Relaxed structures from a DFT study of W on Zr's site in ZrO2 (P21/c)

They can include metastable forms and reference structures, such as a clean host or a free molecule. Learned potentials proposed many of the starting structures, and made any amorphous part.

A periodic cell (O96WZr47, charge -1, net moment 3 μB), relaxed in HSE06:
144
Lattice="-4.2917 -10.4497 -5.2508 4.2917 -10.4497 5.2508 -11.1685 5.2249 5.2802" pbc="T T T"
Zr -3.378 -10.216 -3.722
O -4.942 -9.109 -2.748
O -4.496 -11.801 -2.494
O -4.508 -6.573 -2.493
O -2.626 -14.795 -1.823
O -7.765 -9.549 -1.823
O -2.609 -9.55 -1.831
O -2.636 -4.335 -1.829
Zr -6.059 -10.677 -1.52
Zr -6.062 -5.445 -1.515
Zr -3.812 -13.292 -1.099
Zr -8.969 -8.058 -1.087
Zr -3.798 -8.048 -1.095
O -2.108 -17.397 -0.784
O -7.264 -12.163 -0.777
O -2.106 -12.167 -0.79
O -12.315 -6.923 -0.78
O -7.25 -6.944 -0.781
O -2.099 -6.932 -0.781
O -0.225 -19.634 -0.128
O -5.38 -14.407 -0.118
O -0.243 -14.412 -0.13
O -10.526 -9.172 -0.099
O -5.369 -9.181 -0.124
O -0.226 -9.183 -0.126
O -5.383 -3.955 -0.111
O -10.519 -3.947 -0.103
O -0.266 -3.941 -0.117
O -4.93 -11.723 0.132
O -4.923 -6.492 0.136
O -10.028 -6.488 0.157
O -3.051 -13.958 0.798
O -8.193 -8.743 0.805
O -3.043 -8.736 0.796
O -13.345 -3.525 0.808
O -8.196 -3.501 0.813
O -3.058 -3.505 0.808
Zr -1.341 -18.072 1.103
Zr -6.5 -12.845 1.11
Zr -1.337 -12.846 1.103
Zr -11.613 -7.604 1.128
Zr -6.488 -7.618 1.108
Zr -1.337 -7.609 1.095
Zr -11.645 -2.382 1.131
Zr -6.495 -2.371 1.133
Zr -1.331 -2.406 1.098
Zr -4.244 -15.455 1.533
Zr 0.906 -15.464 1.531
Zr -9.396 -10.234 1.543
Zr -4.243 -10.23 1.526
Zr 0.918 -10.235 1.531
Zr -9.386 -4.996 1.545
Zr -4.249 -4.998 1.541
Zr 0.907 -5.015 1.515
Zr -4.248 0.216 1.546
O -2.534 -16.569 1.839
O -2.534 -11.354 1.841
O -2.538 -6.121 1.844
O -2.536 -0.9 1.847
O -7.686 -11.351 1.853
O -12.842 -6.133 1.864
O -7.677 -6.123 1.853
O -7.704 -0.891 1.871
O -5.799 -14.319 2.509
O -0.667 -14.336 2.506
O -10.953 -9.114 2.528
O -5.8 -9.108 2.495
O -0.652 -9.114 2.503
O -10.964 -3.897 2.523
O -5.812 -3.876 2.52
O -0.655 -3.89 2.508
O -5.808 1.351 2.517
O -5.335 -17.012 2.76
O -10.51 -11.805 2.777
O -5.353 -11.788 2.765
O -0.207 -11.801 2.759
O -10.507 -6.573 2.773
O -5.354 -6.567 2.762
O -0.206 -6.578 2.751
O -10.514 -1.372 2.777
O -5.369 -1.333 2.771
O -8.632 -14.787 3.437
O -3.48 -14.773 3.432
O -8.627 -9.557 3.435
O -3.47 -9.552 3.414
O 1.684 -9.563 3.416
O -8.63 -4.333 3.441
O -3.482 -4.325 3.433
O -8.68 0.92 3.455
Zr -6.9 -15.885 3.741
Zr -6.917 -10.674 3.747
Zr -1.766 -10.672 3.733
Zr -1.768 -5.449 3.733
Zr -12.043 -0.184 3.739
Zr -6.989 -0.187 3.746
Zr -12.079 -10.683 3.755
Zr -12.073 -5.452 3.753
Zr -6.924 -5.46 3.754
Zr -9.827 -13.299 4.174
Zr -4.672 -13.273 4.171
Zr 0.477 -13.291 4.16
Zr -9.828 -8.071 4.179
Zr -4.666 -8.059 4.152
Zr 0.483 -8.075 4.151
Zr -9.833 -2.841 4.175
Zr -4.69 -2.828 4.17
W -9.765 2.491 4.382
O -8.121 -12.165 4.484
O -2.968 -12.153 4.483
O 2.181 -12.166 4.477
O -8.123 -6.947 4.482
O -2.957 -6.94 4.468
O -8.125 -1.724 4.493
O -6.222 -9.163 5.097
O -1.085 -9.184 5.134
O -6.244 -3.964 5.148
O -10.948 -11.726 5.404
O -5.797 -11.707 5.398
O -0.638 -11.719 5.392
O -10.946 -6.498 5.403
O -5.785 -6.501 5.387
O -0.631 -6.495 5.382
O -10.932 -1.27 5.401
O -5.798 -1.269 5.404
O -10.927 3.981 5.42
O -3.903 -8.729 6.045
O 1.241 -8.739 6.05
O -9.093 -8.742 6.057
O -9.06 -3.525 6.068
O -3.919 -3.51 6.061
O -9.015 1.668 6.121
Zr -7.345 -7.654 6.386
Zr -2.201 -7.612 6.367
Zr -7.35 -2.401 6.378
Zr -5.129 -10.184 6.817
Zr -5.11 -5.034 6.802
O -8.596 -11.398 7.125
O -8.561 -6.15 7.118
O -3.373 -6.104 7.087
O -8.555 -0.923 7.125
O -6.824 -9.261 7.609
O -6.67 -3.902 7.775
O -6.225 -6.62 8.011
Zr -7.762 -5.492 8.991

A periodic cell (O96WZr47, charge +1, net moment 1 μB), relaxed in HSE06:
144
Lattice="-4.2917 -10.4497 -5.2508 4.2917 -10.4497 5.2508 -11.1685 5.2249 5.2802" pbc="T T T"
Zr -3.393 -10.231 -3.73
O -4.944 -9.103 -2.761
O -4.489 -11.795 -2.51
O -4.495 -6.558 -2.49
O -2.612 -14.775 -1.836
O -7.764 -9.549 -1.829
O -2.619 -9.545 -1.842
O -2.601 -4.293 -1.846
Zr -6.062 -10.67 -1.518
Zr -6.069 -5.453 -1.51
Zr -3.807 -13.287 -1.09
Zr -8.969 -8.062 -1.084
Zr -3.81 -8.056 -1.095
O -2.119 -17.37 -0.777
O -7.257 -12.158 -0.775
O -2.097 -12.163 -0.783
O -12.423 -6.931 -0.759
O -7.264 -6.934 -0.767
O -2.106 -6.924 -0.778
O -0.312 -19.687 -0.191
O -5.373 -14.411 -0.114
O -0.218 -14.41 -0.123
O -10.536 -9.178 -0.104
O -5.369 -9.179 -0.12
O -0.228 -9.177 -0.123
O -10.54 -3.954 -0.107
O -5.366 -3.95 -0.124
O -0.228 -3.945 -0.124
O -4.922 -11.721 0.131
O -10.085 -6.495 0.144
O -4.93 -6.491 0.143
O -3.041 -13.963 0.795
O -8.198 -8.746 0.801
O -3.032 -8.739 0.794
O -13.404 -3.51 0.802
O -8.196 -3.521 0.797
O -3.031 -3.484 0.763
Zr -1.352 -18.063 1.107
Zr -6.488 -12.838 1.113
Zr -1.339 -12.836 1.104
Zr -11.644 -7.612 1.128
Zr -6.493 -7.614 1.121
Zr -1.331 -7.611 1.105
Zr -11.663 -2.391 1.114
Zr -6.494 -2.39 1.116
Zr -1.325 -2.393 1.124
Zr -4.245 -15.453 1.536
Zr 0.903 -15.459 1.524
Zr -9.397 -10.229 1.541
Zr -4.24 -10.224 1.534
Zr 0.911 -10.23 1.519
Zr -9.4 -5.001 1.544
Zr -4.235 -4.994 1.532
Zr 0.909 -5.006 1.531
Zr -4.247 0.219 1.539
O -2.521 -11.342 1.848
O -2.533 -6.119 1.841
O -2.534 -0.904 1.836
O -2.539 -16.58 1.853
O -7.693 -11.356 1.858
O -12.857 -6.124 1.861
O -7.7 -6.137 1.871
O -7.694 -0.909 1.861
O -5.811 -14.335 2.513
O -0.653 -14.324 2.512
O -10.964 -9.116 2.524
O -5.803 -9.108 2.516
O -0.573 -9.11 2.524
O -10.972 -3.881 2.519
O -5.806 -3.882 2.511
O -0.653 -3.877 2.507
O -5.81 1.34 2.517
O -5.365 -17.016 2.761
O -10.521 -11.822 2.767
O -5.355 -11.792 2.764
O -0.183 -11.785 2.762
O -10.523 -6.57 2.776
O -5.359 -6.56 2.776
O -0.208 -6.567 2.759
O -10.521 -1.34 2.773
O -5.358 -1.342 2.763
O -8.631 -14.767 3.42
O -3.477 -14.771 3.421
O -8.631 -9.544 3.436
O -3.461 -9.536 3.417
O -8.633 -4.317 3.43
O -3.467 -4.31 3.409
O -8.631 0.897 3.439
O 1.822 -9.551 3.451
Zr -6.925 -15.899 3.742
Zr -6.932 -10.683 3.744
Zr -1.77 -10.674 3.743
Zr -6.927 -5.445 3.749
Zr -1.771 -5.449 3.737
Zr -6.922 -0.226 3.749
Zr -12.074 -10.674 3.75
Zr -12.083 -5.441 3.751
Zr -12.077 -0.22 3.757
Zr 0.459 -13.291 4.138
Zr -9.855 -13.312 4.162
Zr -4.679 -13.288 4.164
Zr -9.832 -8.06 4.174
Zr -4.674 -8.061 4.166
Zr 0.492 -8.049 4.175
Zr -9.834 -2.833 4.169
Zr -4.674 -2.832 4.162
Zr -9.819 2.382 4.185
O 2.261 -12.094 4.42
O -8.14 -12.171 4.481
O -2.967 -12.157 4.479
O -8.141 -6.91 4.52
O -2.973 -6.927 4.483
O -8.127 -1.714 4.494
O -6.249 -9.178 5.147
O -1.084 -9.184 5.133
O -6.239 -3.954 5.148
O -10.952 -11.741 5.404
O -5.803 -11.723 5.396
O -0.623 -11.725 5.381
O -10.931 -6.485 5.417
O -5.794 -6.504 5.423
O -0.626 -6.509 5.381
O -10.942 -1.266 5.406
O -5.792 -1.271 5.394
O -10.982 3.992 5.35
O -3.905 -8.751 6.049
O 1.234 -8.731 6.047
O -3.906 -3.521 6.048
O -9.066 -8.727 6.071
O -9.065 -3.527 6.068
O -9.075 1.724 6.068
Zr -7.354 -7.638 6.369
Zr -2.203 -7.621 6.366
Zr -7.361 -2.398 6.373
Zr -5.104 -10.234 6.795
Zr -5.103 -4.993 6.794
O -8.559 -11.347 7.117
O -3.423 -6.149 7.118
O -8.556 -0.905 7.116
O -8.516 -6.099 7.201
O -6.654 -9.088 7.775
O -6.713 -3.936 7.79
O -6.301 -6.524 8.084
W -7.8 -5.483 8.99

A periodic cell (O96WZr47, charge +2), relaxed in HSE06:
144
Lattice="-4.2917 -10.4497 -5.2508 4.2917 -10.4497 5.2508 -11.1685 5.2249 5.2802" pbc="T T T"
Zr -3.394 -10.257 -3.69
O -4.946 -9.1 -2.741
O -4.478 -11.764 -2.495
O -4.477 -6.559 -2.503
O -2.593 -4.362 -1.89
O -2.612 -14.773 -1.826
O -7.769 -9.543 -1.832
O -2.616 -9.542 -1.846
Zr -6.072 -10.667 -1.503
Zr -6.06 -5.456 -1.51
Zr -3.83 -13.29 -1.085
Zr -8.967 -8.057 -1.095
Zr -3.816 -8.052 -1.088
O -2.077 -17.4 -0.786
O -7.269 -12.153 -0.759
O -2.115 -12.151 -0.778
O -12.415 -6.932 -0.766
O -7.262 -6.934 -0.774
O -2.096 -6.925 -0.801
O -0.211 -9.187 -0.174
O -0.11 -19.629 -0.095
O -5.385 -14.409 -0.112
O -0.23 -14.41 -0.115
O -10.536 -9.165 -0.107
O -5.379 -9.177 -0.107
O -5.376 -3.954 -0.126
O -0.223 -3.965 -0.116
O -10.589 -3.889 -0.097
O -10.085 -6.463 0.129
O -4.928 -6.498 0.133
O -4.937 -11.724 0.151
O -3.048 -13.965 0.791
O -8.202 -8.741 0.805
O -3.034 -8.746 0.782
O -8.199 -3.528 0.78
O -3.034 -3.538 0.767
O -13.177 -3.444 0.864
Zr -1.338 -18.065 1.112
Zr -6.503 -12.846 1.122
Zr -1.351 -12.833 1.117
Zr -11.642 -7.607 1.116
Zr -6.497 -7.615 1.114
Zr -1.339 -7.614 1.101
W -11.658 -2.357 1.134
Zr -6.49 -2.388 1.11
Zr -1.349 -2.39 1.11
Zr -4.245 -15.46 1.526
Zr 0.859 -15.434 1.501
Zr -9.402 -10.221 1.539
Zr -4.244 -10.221 1.54
Zr 0.915 -10.235 1.521
Zr -9.395 -4.996 1.515
Zr -4.248 -5.004 1.534
Zr 0.919 -4.997 1.542
Zr -4.241 0.22 1.53
O -2.525 -16.578 1.844
O -7.707 -6.115 1.845
O -2.54 -6.137 1.845
O -7.712 -11.374 1.891
O -2.546 -11.355 1.855
O -12.846 -6.103 1.857
O -7.71 -0.918 1.872
O -2.54 -0.914 1.857
O -11.035 -3.722 2.377
O -5.805 -14.337 2.518
O -0.645 -14.336 2.495
O -10.951 -9.088 2.529
O -5.823 -9.113 2.522
O -0.64 -9.11 2.488
O -5.824 -3.886 2.51
O -0.651 -3.867 2.514
O -5.811 1.337 2.512
O -10.572 -1.364 2.736
O -5.358 -17.017 2.757
O -10.495 -11.799 2.784
O -5.369 -11.782 2.813
O -0.209 -11.797 2.758
O -5.379 -6.567 2.767
O -0.199 -6.564 2.75
O -10.532 -6.522 2.772
O -5.363 -1.344 2.761
O -8.639 -14.765 3.447
O -3.471 -14.77 3.417
O -8.636 -9.567 3.443
O 1.695 -9.552 3.411
O -3.47 -9.53 3.416
O -8.707 -4.335 3.416
O -3.475 -4.315 3.41
O -8.643 0.892 3.443
Zr -6.932 -15.888 3.735
Zr -1.769 -10.669 3.737
Zr -6.927 -10.641 3.73
Zr -1.771 -5.45 3.731
Zr -6.941 -5.445 3.738
Zr -6.91 -0.22 3.747
Zr -12.079 -10.672 3.754
Zr -12.112 -5.47 3.771
Zr -12.055 -0.199 3.8
Zr 0.49 -13.294 4.149
Zr 0.489 -8.063 4.148
Zr -9.83 -13.276 4.15
Zr -4.662 -13.305 4.151
Zr -4.669 -8.053 4.168
Zr -9.837 -8.049 4.174
Zr -9.814 -2.815 4.193
Zr -4.677 -2.839 4.162
Zr -9.826 2.402 4.187
O 2.191 -12.172 4.46
O -3.002 -12.13 4.495
O -8.131 -6.943 4.484
O -2.973 -6.925 4.486
O -8.129 -1.706 4.491
O -8.048 -12.226 4.571
O -1.074 -9.179 5.13
O -6.255 -3.957 5.138
O -6.212 -9.22 5.15
O -10.905 -11.725 5.409
O -0.637 -11.73 5.38
O -10.946 -6.512 5.411
O -5.805 -6.503 5.396
O -0.624 -6.5 5.378
O -10.93 -1.264 5.4
O -5.797 -1.263 5.395
O -10.951 3.949 5.415
O -5.901 -11.802 5.519
O -9.043 -8.79 6.046
O 1.27 -8.754 6.034
O -3.902 -8.734 6.062
O -9.062 -3.511 6.063
O -3.917 -3.52 6.053
O -9.063 1.729 6.076
Zr -7.358 -7.622 6.378
Zr -2.19 -7.609 6.365
Zr -7.35 -2.392 6.376
Zr -5.082 -10.204 6.823
Zr -5.112 -5.011 6.789
O -8.477 -11.486 7.034
O -8.552 -6.144 7.122
O -3.403 -6.122 7.113
O -8.536 -0.89 7.118
O -6.679 -9.119 7.783
O -6.673 -3.881 7.78
O -6.221 -6.571 8.03
Zr -7.778 -5.453 9.006

A periodic cell (O96WZr47, charge +1, net moment 1 μB), relaxed in HSE06:
144
Lattice="-4.2917 -10.4497 -5.2508 4.2917 -10.4497 5.2508 -11.1685 5.2249 5.2802" pbc="T T T"
Zr -3.37 -10.238 -3.705
O -4.946 -9.103 -2.747
O -4.489 -11.778 -2.495
O -4.484 -6.563 -2.499
O -2.6 -4.353 -1.869
O -2.612 -14.774 -1.834
O -2.628 -9.555 -1.833
O -7.768 -9.541 -1.832
Zr -6.065 -10.669 -1.511
Zr -6.062 -5.45 -1.514
Zr -3.817 -13.284 -1.091
Zr -8.969 -8.059 -1.091
Zr -3.819 -8.057 -1.09
O -2.089 -17.395 -0.784
O -2.11 -12.156 -0.777
O -7.27 -12.149 -0.76
O -12.419 -6.932 -0.765
O -7.264 -6.933 -0.774
O -2.105 -6.932 -0.793
O -0.143 -19.627 -0.107
O -5.382 -14.405 -0.113
O -0.223 -14.413 -0.12
O -10.536 -9.172 -0.109
O -5.381 -9.178 -0.111
O -0.222 -9.184 -0.142
O -5.376 -3.952 -0.126
O -0.224 -3.961 -0.124
O -10.576 -3.901 -0.09
O -4.934 -11.722 0.145
O -10.091 -6.466 0.136
O -4.932 -6.494 0.134
O -3.045 -13.967 0.792
O -8.204 -8.744 0.804
O -3.042 -8.739 0.791
O -13.209 -3.512 0.85
O -8.2 -3.52 0.789
O -3.038 -3.528 0.775
Zr -1.34 -18.064 1.112
Zr -6.499 -12.842 1.119
Zr -1.346 -12.834 1.109
Zr -11.644 -7.613 1.119
Zr -6.506 -7.606 1.116
Zr -1.34 -7.615 1.102
W -11.662 -2.354 1.108
Zr -6.492 -2.389 1.11
Zr -1.341 -2.388 1.107
Zr -4.246 -15.454 1.532
Zr 0.889 -15.447 1.506
Zr -9.403 -10.227 1.543
Zr -4.247 -10.222 1.538
Zr 0.912 -10.231 1.524
Zr -9.426 -4.974 1.531
Zr -4.246 -5.001 1.532
Zr 0.914 -5 1.53
Zr -4.245 0.221 1.533
O -2.533 -16.578 1.847
O -2.539 -6.132 1.846
O -7.712 -11.377 1.891
O -2.543 -11.352 1.852
O -12.858 -6.142 1.873
O -7.712 -6.116 1.85
O -7.699 -0.907 1.86
O -2.543 -0.911 1.853
O -5.809 -14.333 2.521
O -0.643 -14.338 2.495
O -10.957 -9.101 2.526
O -5.821 -9.109 2.519
O -0.647 -9.108 2.499
O -5.817 -3.884 2.509
O -0.651 -3.875 2.508
O -11.051 -3.825 2.459
O -5.812 1.341 2.513
O -0.201 -6.566 2.749
O -10.552 -1.38 2.718
O -5.361 -17.015 2.762
O -10.501 -11.802 2.787
O -5.364 -11.782 2.792
O -0.208 -11.796 2.757
O -5.374 -6.565 2.765
O -10.523 -6.547 2.772
O -5.363 -1.343 2.763
O -8.634 -14.76 3.437
O -3.476 -14.768 3.421
O -8.636 -9.56 3.441
O -3.475 -9.536 3.421
O 1.691 -9.549 3.413
O -8.682 -4.328 3.422
O -3.474 -4.314 3.413
O -8.644 0.889 3.436
Zr -6.932 -15.889 3.742
Zr -1.77 -10.671 3.736
Zr -6.924 -10.649 3.74
Zr -6.941 -5.446 3.734
Zr -1.768 -5.446 3.732
Zr -6.922 -0.225 3.746
Zr -12.078 -10.675 3.754
Zr -12.091 -5.449 3.756
Zr -12.063 -0.22 3.773
Zr 0.488 -13.293 4.148
Zr -9.828 -13.282 4.169
Zr -4.674 -13.293 4.165
Zr -9.835 -8.053 4.173
Zr -4.671 -8.052 4.165
Zr 0.483 -8.062 4.152
Zr -9.84 -2.831 4.17
Zr -4.677 -2.837 4.162
Zr -9.83 2.393 4.18
O 2.19 -12.168 4.461
O -2.992 -12.139 4.488
O -8.128 -6.94 4.486
O -2.972 -6.925 4.482
O -8.135 -1.713 4.481
O -8.085 -12.189 4.571
O -6.222 -9.199 5.146
O -1.08 -9.178 5.133
O -6.25 -3.956 5.137
O -10.921 -11.727 5.412
O -0.637 -11.726 5.381
O -10.941 -6.504 5.407
O -5.799 -6.498 5.394
O -0.629 -6.497 5.382
O -10.935 -1.267 5.39
O -5.801 -1.267 5.396
O -10.947 3.954 5.411
O -5.87 -11.764 5.453
O 1.261 -8.751 6.036
O -3.912 -3.52 6.049
O -9.048 -8.77 6.054
O -3.906 -8.735 6.058
O -9.065 -3.518 6.057
O -9.059 1.712 6.064
Zr -7.354 -7.618 6.377
Zr -2.197 -7.61 6.367
Zr -7.36 -2.396 6.37
Zr -5.095 -10.219 6.805
Zr -5.111 -5.005 6.789
O -8.478 -11.419 7.069
O -8.552 -6.138 7.121
O -3.404 -6.123 7.114
O -8.544 -0.899 7.117
O -6.674 -9.118 7.777
O -6.674 -3.885 7.776
O -6.221 -6.571 8.027
Zr -7.778 -5.451 9.005

A periodic cell (O96WZr47, net moment 2 μB), relaxed in HSE06:
144
Lattice="-4.2917 -10.4497 -5.2508 4.2917 -10.4497 5.2508 -11.1685 5.2249 5.2802" pbc="T T T"
Zr -3.396 -10.224 -3.737
O -4.95 -9.104 -2.742
O -4.49 -11.787 -2.523
O -4.494 -6.566 -2.493
O -2.614 -14.772 -1.838
O -7.769 -9.547 -1.821
O -2.618 -9.546 -1.842
O -2.615 -4.331 -1.835
Zr -6.062 -10.67 -1.52
Zr -6.056 -5.44 -1.514
Zr -3.815 -13.283 -1.104
Zr -8.967 -8.057 -1.085
Zr -3.812 -8.058 -1.093
O -2.107 -17.379 -0.783
O -7.26 -12.16 -0.775
O -2.101 -12.161 -0.79
O -12.408 -6.939 -0.772
O -7.26 -6.93 -0.771
O -2.101 -6.939 -0.783
O -0.262 -19.64 -0.126
O -5.377 -14.403 -0.121
O -0.222 -14.404 -0.128
O -10.533 -9.179 -0.106
O -5.376 -9.178 -0.114
O -0.225 -9.179 -0.124
O -10.534 -3.955 -0.109
O -5.371 -3.951 -0.114
O -0.225 -3.947 -0.132
O -4.924 -11.718 0.125
O -10.081 -6.493 0.146
O -4.925 -6.493 0.138
O -3.046 -13.96 0.788
O -8.2 -8.739 0.804
O -3.039 -8.74 0.797
O -13.368 -3.513 0.809
O -8.198 -3.52 0.8
O -3.04 -3.499 0.792
Zr -1.341 -18.068 1.106
Zr -6.492 -12.84 1.112
Zr -1.339 -12.839 1.105
Zr -11.65 -7.612 1.122
Zr -6.491 -7.613 1.116
Zr -1.331 -7.614 1.105
Zr -11.652 -2.389 1.118
Zr -6.489 -2.394 1.114
Zr -1.345 -2.366 1.079
Zr -4.24 -15.452 1.531
Zr 0.907 -15.454 1.526
Zr -9.399 -10.226 1.543
Zr -4.244 -10.226 1.535
Zr 0.915 -10.236 1.541
Zr -9.399 -5.001 1.545
Zr -4.241 -4.996 1.533
Zr 0.904 -4.994 1.524
Zr -4.247 0.224 1.536
O -2.533 -16.569 1.847
O -2.534 -11.35 1.846
O -2.533 -6.121 1.839
O -7.691 -11.348 1.855
O -12.85 -6.12 1.855
O -7.698 -6.135 1.869
O -7.693 -0.906 1.858
O -2.544 -0.896 1.852
O -5.806 -14.332 2.511
O -0.652 -14.327 2.502
O -10.963 -9.111 2.522
O -5.806 -9.106 2.516
O -0.615 -9.112 2.511
O -10.965 -3.882 2.521
O -5.81 -3.883 2.519
O -0.655 -3.875 2.499
O -5.81 1.343 2.515
O -5.358 -17.016 2.763
O -10.517 -11.811 2.772
O -5.358 -11.792 2.762
O -0.203 -11.788 2.758
O -10.519 -6.568 2.778
O -5.36 -6.565 2.766
O -0.204 -6.571 2.755
O -10.513 -1.345 2.774
O -5.36 -1.343 2.768
O -8.628 -14.769 3.425
O -3.474 -14.769 3.421
O 1.736 -9.567 3.448
O -8.631 -9.542 3.436
O -3.471 -9.545 3.421
O -8.63 -4.319 3.432
O -3.477 -4.323 3.423
O -8.633 0.899 3.436
Zr -6.923 -15.898 3.74
Zr -6.93 -10.678 3.746
Zr -1.771 -10.676 3.74
Zr -6.923 -5.447 3.749
Zr -1.764 -5.447 3.731
Zr -6.925 -0.224 3.747
Zr -12.075 -10.673 3.752
Zr -12.082 -5.442 3.751
Zr -12.077 -0.222 3.755
Zr -9.85 -13.308 4.178
Zr -4.676 -13.287 4.163
Zr 0.503 -13.266 4.152
Zr -9.831 -8.057 4.179
Zr -4.674 -8.06 4.165
Zr 0.499 -8.069 4.16
Zr -9.832 -2.837 4.175
Zr -4.674 -2.835 4.169
Zr -9.835 2.398 4.166
O -8.132 -12.165 4.484
O -2.972 -12.158 4.478
O 2.195 -12.143 4.456
O -8.137 -6.913 4.518
O -2.966 -6.936 4.472
O -8.125 -1.714 4.494
O -6.243 -9.179 5.147
O -1.087 -9.18 5.131
O -6.241 -3.956 5.156
O -10.957 3.995 5.333
O -10.944 -11.724 5.406
O -5.794 -11.721 5.394
O -0.641 -11.718 5.389
O -10.935 -6.491 5.417
O -5.787 -6.5 5.396
O -0.631 -6.495 5.382
O -10.941 -1.266 5.406
O -5.793 -1.27 5.398
O -9.063 -8.732 6.072
O -3.906 -8.741 6.053
O 1.231 -8.721 6.057
O -9.061 -3.528 6.07
O -3.909 -3.51 6.056
O -9.073 1.728 6.065
Zr -7.348 -7.622 6.382
Zr -2.195 -7.615 6.36
Zr -7.361 -2.393 6.379
Zr -5.103 -10.231 6.796
Zr -5.108 -5.007 6.8
O -8.552 -11.35 7.115
O -3.399 -6.127 7.1
O -8.555 -0.898 7.113
O -8.53 -6.129 7.194
O -6.667 -9.104 7.774
O -6.709 -3.914 7.801
O -6.209 -6.553 8.02
W -7.755 -5.442 8.968

A periodic cell (O96WZr47, net moment 2 μB), relaxed in HSE06:
144
Lattice="-4.2917 -10.4497 -5.2508 4.2917 -10.4497 5.2508 -11.1685 5.2249 5.2802" pbc="T T T"
Zr -3.375 -10.231 -3.729
O -4.943 -9.108 -2.745
O -4.494 -11.794 -2.505
O -4.496 -6.568 -2.494
O -2.6 -14.751 -1.868
O -2.612 -9.553 -1.842
O -7.765 -9.546 -1.826
O -2.62 -4.327 -1.829
Zr -6.059 -10.673 -1.518
Zr -6.062 -5.446 -1.515
Zr -3.813 -13.286 -1.098
Zr -8.966 -8.063 -1.091
Zr -3.812 -8.062 -1.096
O -2.106 -17.38 -0.785
O -7.26 -12.159 -0.775
O -2.107 -12.158 -0.782
O -12.472 -6.956 -0.799
O -7.267 -6.93 -0.77
O -2.104 -6.94 -0.787
O -0.22 -19.65 -0.121
O -5.377 -14.404 -0.117
O -0.218 -14.406 -0.128
O -10.533 -9.176 -0.107
O -5.38 -9.18 -0.112
O -0.224 -9.183 -0.125
O -10.533 -3.959 -0.107
O -5.379 -3.954 -0.113
O -0.236 -3.942 -0.12
O -4.926 -11.721 0.133
O -10.122 -6.5 0.139
O -4.929 -6.496 0.135
O -3.04 -13.975 0.783
O -8.203 -8.737 0.804
O -3.046 -8.743 0.793
O -13.35 -3.512 0.817
O -8.204 -3.512 0.81
O -3.045 -3.514 0.799
Zr -1.339 -18.065 1.107
Zr -6.496 -12.84 1.115
Zr -1.338 -12.84 1.105
Zr -11.651 -7.624 1.109
Zr -6.494 -7.614 1.116
Zr -1.341 -7.619 1.105
Zr -11.64 -2.383 1.125
Zr -6.497 -2.385 1.12
Zr -1.336 -2.395 1.101
Zr -4.248 -15.453 1.538
Zr 0.913 -15.45 1.528
Zr -9.397 -10.228 1.545
Zr -4.248 -10.229 1.538
Zr 0.915 -10.227 1.532
Zr -9.406 -5.003 1.545
Zr -4.247 -5.002 1.537
Zr 0.903 -5.01 1.518
Zr -4.245 0.219 1.536
O -2.541 -11.357 1.849
O -2.537 -6.126 1.844
O -2.534 -0.9 1.846
O -2.539 -16.58 1.85
O -7.689 -11.347 1.86
O -12.844 -6.14 1.86
O -7.698 -6.128 1.855
O -7.698 -0.889 1.86
O -5.812 -14.334 2.516
O -0.656 -14.332 2.505
O -10.97 -9.104 2.513
O -5.813 -9.107 2.525
O -0.651 -9.109 2.505
O -10.964 -3.88 2.524
O -5.812 -3.881 2.515
O -0.657 -3.887 2.505
O -5.803 1.345 2.513
O -5.358 -17.018 2.769
O -10.515 -11.793 2.779
O -5.36 -11.792 2.768
O -0.204 -11.793 2.758
O -10.512 -6.568 2.774
O -5.362 -6.568 2.764
O -0.202 -6.568 2.753
O -10.512 -1.336 2.781
O -5.366 -1.339 2.766
O -8.63 -14.768 3.433
O -3.475 -14.768 3.423
O -8.635 -9.55 3.44
O 1.687 -9.553 3.416
O -3.477 -9.549 3.423
O -8.636 -4.327 3.433
O -3.481 -4.325 3.427
O -8.64 0.918 3.445
Zr -6.944 -15.907 3.74
Zr -1.771 -10.675 3.738
Zr -6.925 -5.447 3.744
Zr -1.771 -5.448 3.735
Zr -6.947 -0.204 3.749
Zr -12.074 -10.671 3.751
Zr -6.923 -10.672 3.754
Zr -12.073 -5.451 3.755
Zr -12.07 -0.216 3.763
Zr -9.831 -13.287 4.179
Zr -4.681 -13.286 4.169
Zr 0.478 -13.285 4.16
Zr -9.823 -8.056 4.179
Zr -4.675 -8.06 4.17
Zr 0.485 -8.067 4.154
Zr -9.828 -2.836 4.175
Zr -4.68 -2.829 4.164
W -9.858 2.394 4.212
O -8.123 -12.161 4.487
O -2.971 -12.16 4.482
O 2.183 -12.157 4.476
O -8.119 -6.934 4.492
O -2.967 -6.939 4.47
O -8.121 -1.719 4.486
O -1.083 -9.182 5.133
O -6.243 -3.954 5.144
O -6.247 -9.176 5.172
O -10.941 -11.724 5.409
O -5.79 -11.714 5.401
O -0.639 -11.721 5.389
O -10.94 -6.496 5.409
O -5.787 -6.493 5.393
O -0.635 -6.494 5.385
O -10.946 -1.268 5.406
O -5.793 -1.265 5.399
O -10.904 3.923 5.381
O -3.9 -8.736 6.048
O 1.247 -8.738 6.044
O -9.083 1.708 5.986
O -9.055 -8.733 6.075
O -9.062 -3.514 6.066
O -3.912 -3.506 6.055
Zr -7.34 -7.613 6.387
Zr -2.197 -7.614 6.365
Zr -7.352 -2.393 6.375
Zr -5.1 -10.204 6.823
Zr -5.104 -5.006 6.795
O -8.54 -11.335 7.116
O -8.537 -6.126 7.121
O -3.384 -6.11 7.093
O -8.55 -0.896 7.109
O -6.657 -9.068 7.848
O -6.669 -3.888 7.776
O -6.183 -6.579 8.026
Zr -7.764 -5.472 9.003
